Relaxed surfaces of Mg5Cd2In5 (C2/m)

Miller indices refer to the conventional cell with roughly a = 13.8 Å, b = 4.5 Å, c = 10.3 Å, beta = 116.4°. A slab's termination, or an adsorbate's site, needn't be the most stable one. Unless it was free, the lattice is the bulk crystal's, which may come from another functional.

A (31-3) slab (8 Cd, 20 In and 20 Mg atoms), relaxed in r2SCAN:
48
Lattice="9.5861 0 0 3.1515 10.955 0 0 0 22.3448" pbc="T T F"
In 9.568 10.916 7.145
Mg 7.889 2.719 7.226
In 1.477 2.75 7.166
In 6.437 5.454 7.163
In 6.299 10.85 7.16
Cd 4.737 2.633 7.278
Mg 3.284 5.309 7.31
Mg 9.564 5.505 7.342
In 11.353 8.043 7.255
Mg 4.884 8.131 7.276
Cd 8.066 8.179 7.259
Mg 3.143 10.923 7.307
Cd 1.632 0.891 9.849
Mg 4.761 0.866 9.788
In 7.868 0.989 9.824
Mg 9.624 9.098 9.833
Mg 9.635 3.539 9.883
In 3.197 3.605 9.9
Mg 6.372 3.682 9.867
In 8.12 6.23 9.945
Cd 4.865 6.332 9.86
Mg 11.289 6.332 9.937
In 3.173 9.105 9.863
In 6.431 9.065 9.885
In 9.723 1.826 12.445
Mg 4.782 10.055 12.408
In 7.951 10.156 12.4
Mg 6.547 1.75 12.478
Mg 3.284 1.892 12.462
In 5.051 4.442 12.521
Cd 1.702 4.54 12.496
In 3.312 7.282 12.481
Mg 6.447 7.288 12.512
In 9.64 7.322 12.46
Cd 11.206 10.054 12.485
Mg 8.159 4.566 12.557
Mg 0.049 0.122 15.035
Mg 3.342 5.464 15.038
Mg 6.507 10.882 15.003
Mg 5.031 2.712 15.118
Cd 8.183 2.798 15.067
Cd 8.005 8.207 15.086
In 4.718 8.343 15.09
Mg 11.187 8.255 15.069
In 1.857 2.681 15.178
In 6.503 5.47 15.2
In 9.772 5.536 15.185
In 9.634 10.932 15.182

A (31-3) slab with Cl added as an adsorbate (8 Cd, 1 Cl, 20 In and 20 Mg atoms), relaxed in r2SCAN with the first 24 atoms held:
49
Lattice="9.5861 0 0 3.1515 10.955 0 0 0 22.3448" pbc="T T F"
In 1.477 2.75 5.916
In 6.437 5.454 5.913
In 6.299 10.85 5.91
In 9.568 10.916 5.895
Cd 4.737 2.633 6.028
Mg 7.889 2.719 5.976
In 11.353 8.043 6.005
Mg 4.884 8.131 6.026
Cd 8.066 8.179 6.009
Mg 3.284 5.309 6.06
Mg 9.564 5.505 6.092
Mg 3.143 10.923 6.057
Mg 4.761 0.866 8.538
Cd 1.632 0.891 8.599
In 7.868 0.989 8.574
Mg 9.635 3.539 8.633
Mg 6.372 3.682 8.617
Cd 4.865 6.332 8.61
In 3.173 9.105 8.613
In 6.431 9.065 8.635
Mg 9.624 9.098 8.583
In 3.197 3.605 8.65
In 8.12 6.23 8.695
Mg 11.289 6.332 8.687
In 9.638 1.774 11.118
Mg 3.288 1.918 11.237
In 3.352 7.275 11.239
Mg 6.484 7.304 11.225
In 9.652 7.314 11.212
Cd 11.157 10.026 11.219
Mg 4.772 10.074 11.169
In 7.934 10.181 11.156
Mg 6.508 1.755 11.262
Cd 1.76 4.543 11.258
Mg 8.21 4.539 11.253
In 5.084 4.461 11.418
Mg 9.496 0.041 13.756
In 1.599 2.545 13.756
Cd 8.086 2.758 13.769
Mg 11.171 8.234 13.831
In 4.748 8.349 13.829
Cd 8.025 8.261 13.799
Mg 6.447 10.909 13.753
In 6.745 5.534 13.852
In 9.86 5.487 13.871
Mg 3.401 5.575 13.955
In 9.567 10.913 13.983
Mg 5.018 2.708 14.05
Cl 3.944 4.056 15.766

A (31-3) slab with Cl added as an adsorbate (8 Cd, 1 Cl, 20 In and 20 Mg atoms), relaxed in r2SCAN with the first 24 atoms held:
49
Lattice="9.5861 0 0 3.1515 10.955 0 0 0 22.3448" pbc="T T F"
In 1.477 2.75 5.916
In 6.437 5.454 5.913
In 6.299 10.85 5.91
In 9.568 10.916 5.895
Cd 4.737 2.633 6.028
Mg 7.889 2.719 5.976
In 11.353 8.043 6.005
Mg 4.884 8.131 6.026
Cd 8.066 8.179 6.009
Mg 3.284 5.309 6.06
Mg 9.564 5.505 6.092
Mg 3.143 10.923 6.057
Mg 4.761 0.866 8.538
Cd 1.632 0.891 8.599
In 7.868 0.989 8.574
Mg 9.635 3.539 8.633
Mg 6.372 3.682 8.617
Cd 4.865 6.332 8.61
In 3.173 9.105 8.613
In 6.431 9.065 8.635
Mg 9.624 9.098 8.583
In 3.197 3.605 8.65
In 8.12 6.23 8.695
Mg 11.289 6.332 8.687
In 7.895 10.155 11.118
Mg 3.296 1.9 11.161
Cd 1.71 4.562 11.191
In 3.284 7.284 11.204
In 9.607 7.359 11.21
Mg 4.736 10.083 11.164
Mg 6.574 1.757 11.264
In 9.73 1.854 11.331
In 5.074 4.462 11.257
Mg 8.167 4.594 11.293
Mg 6.414 7.291 11.265
Cd 11.222 10.084 11.296
Mg 3.359 5.489 13.749
Mg 6.427 10.887 13.727
In 1.958 2.744 13.841
Cd 8.109 2.944 13.804
Cd 7.949 8.142 13.832
Mg 11.13 8.216 13.831
In 4.64 8.36 13.804
In 9.462 10.8 13.847
Mg 5.033 2.695 13.856
In 9.833 5.483 13.882
Mg 0.034 0.098 13.977
In 6.458 5.513 13.951
Cl 8.728 1.191 15.866

A (311) slab (8 Cd, 20 In and 20 Mg atoms), relaxed in r2SCAN:
48
Lattice="9.5861 0 0 0.1986 11.0432 0 0 0 22.4591" pbc="T T F"
In 1.798 6.573 7.21
Cd 1.649 1.07 7.29
Mg 8.101 1.101 7.347
In 0.17 3.772 7.316
In 6.521 3.875 7.265
Cd 5.031 6.601 7.263
Mg 8.167 6.553 7.306
Mg 0.297 9.336 7.324
In 3.449 9.372 7.269
Mg 6.591 9.362 7.269
In 4.936 1.078 7.417
Mg 3.305 3.782 7.388
In 8.149 8.401 9.823
In 0.067 0.108 9.928
Mg 3.241 0.151 9.881
Cd 8.117 2.872 9.924
Mg 0.194 5.619 9.928
In 3.401 5.65 9.909
Cd 1.858 8.421 9.885
Mg 4.992 8.38 9.891
Mg 6.497 0.11 9.976
Mg 4.985 2.906 9.967
In 6.597 5.613 9.994
In 1.798 2.882 10.055
In 5.017 10.211 12.404
Mg 0.119 1.94 12.483
In 6.549 1.942 12.531
In 3.414 7.443 12.55
In 0.217 7.48 12.465
Mg 6.621 7.474 12.532
Mg 1.83 10.187 12.492
Cd 8.284 10.221 12.535
Mg 3.375 1.899 12.578
Mg 1.823 4.714 12.568
Cd 4.956 4.672 12.574
In 8.252 4.692 12.637
In 1.681 0.972 15.042
Mg 8.101 0.949 15.112
Mg 6.518 3.757 15.136
Mg 3.51 9.311 15.071
In 6.645 9.321 15.143
Cd 4.968 0.98 15.17
Mg 0.224 3.731 15.19
In 3.366 3.722 15.19
Cd 1.784 6.492 15.196
In 5.017 6.52 15.249
Mg 8.234 6.54 15.153
In 0.294 9.218 15.194

A (311) slab with Cl added as an adsorbate (8 Cd, 1 Cl, 20 In and 20 Mg atoms), relaxed in r2SCAN with the first 24 atoms held:
49
Lattice="9.5861 0 0 0.1986 11.0432 0 0 0 22.4591" pbc="T T F"
Cd 1.649 1.07 6.04
In 6.521 3.875 6.015
In 1.798 6.573 5.96
Cd 5.031 6.601 6.013
In 3.449 9.372 6.019
Mg 6.591 9.362 6.019
Mg 8.101 1.101 6.097
In 0.17 3.772 6.066
Mg 3.305 3.782 6.138
Mg 8.167 6.553 6.056
Mg 0.297 9.336 6.074
In 4.936 1.078 6.167
Mg 3.241 0.151 8.631
Cd 1.858 8.421 8.635
Mg 4.992 8.38 8.641
In 8.149 8.401 8.573
In 0.067 0.108 8.678
Mg 6.497 0.11 8.726
Mg 4.985 2.906 8.717
Cd 8.117 2.872 8.674
Mg 0.194 5.619 8.678
In 3.401 5.65 8.659
In 6.597 5.613 8.744
In 1.798 2.882 8.805
In 4.989 10.192 11.11
Mg 0.112 1.936 11.245
In 0.216 7.488 11.185
Mg 1.842 10.177 11.208
Mg 3.368 1.9 11.275
In 6.551 1.928 11.339
Mg 1.842 4.721 11.299
Cd 4.93 4.695 11.274
In 3.436 7.452 11.299
Mg 6.618 7.49 11.253
Cd 8.289 10.211 11.258
In 8.26 4.701 11.476
In 1.688 0.945 13.71
Cd 4.851 0.926 13.829
Mg 6.358 3.814 13.838
Mg 3.485 9.286 13.798
In 6.606 9.375 13.825
Mg 8.113 0.87 13.873
In 3.358 3.684 13.914
Cd 1.777 6.5 13.945
In 5.06 6.56 13.949
Mg 8.258 6.672 13.853
Mg 0.345 3.782 13.955
In 0.334 9.245 13.951
Cl 8.051 2.876 15.426

A (311) slab with Cl added as an adsorbate (8 Cd, 1 Cl, 20 In and 20 Mg atoms), relaxed in r2SCAN with the first 24 atoms held:
49
Lattice="9.5861 0 0 0.1986 11.0432 0 0 0 22.4591" pbc="T T F"
Cd 1.649 1.07 6.04
In 6.521 3.875 6.015
In 1.798 6.573 5.96
Cd 5.031 6.601 6.013
In 3.449 9.372 6.019
Mg 6.591 9.362 6.019
Mg 8.101 1.101 6.097
In 0.17 3.772 6.066
Mg 3.305 3.782 6.138
Mg 8.167 6.553 6.056
Mg 0.297 9.336 6.074
In 4.936 1.078 6.167
Mg 3.241 0.151 8.631
Cd 1.858 8.421 8.635
Mg 4.992 8.38 8.641
In 8.149 8.401 8.573
In 0.067 0.108 8.678
Mg 6.497 0.11 8.726
Mg 4.985 2.906 8.717
Cd 8.117 2.872 8.674
Mg 0.194 5.619 8.678
In 3.401 5.65 8.659
In 6.597 5.613 8.744
In 1.798 2.882 8.805
In 4.999 10.217 11.146
Mg 0.11 1.922 11.24
In 0.215 7.456 11.186
Mg 1.814 10.184 11.233
Mg 3.359 1.893 11.332
In 6.549 1.917 11.281
Mg 1.825 4.717 11.305
Cd 4.905 4.66 11.274
In 3.432 7.492 11.252
Mg 6.608 7.45 11.272
Cd 8.272 10.17 11.267
In 8.244 4.678 11.414
Mg 8.112 0.814 13.796
In 1.673 0.938 13.79
Mg 6.347 3.691 13.831
Mg 3.496 9.354 13.806
Cd 4.977 0.958 13.939
Mg 0.357 3.68 13.913
In 3.347 3.702 13.944
Cd 1.826 6.538 13.851
In 4.933 6.548 13.866
Mg 8.222 6.606 13.883
In 6.613 9.284 13.869
In 0.305 9.174 13.966
Cl 8.122 4.566 15.432
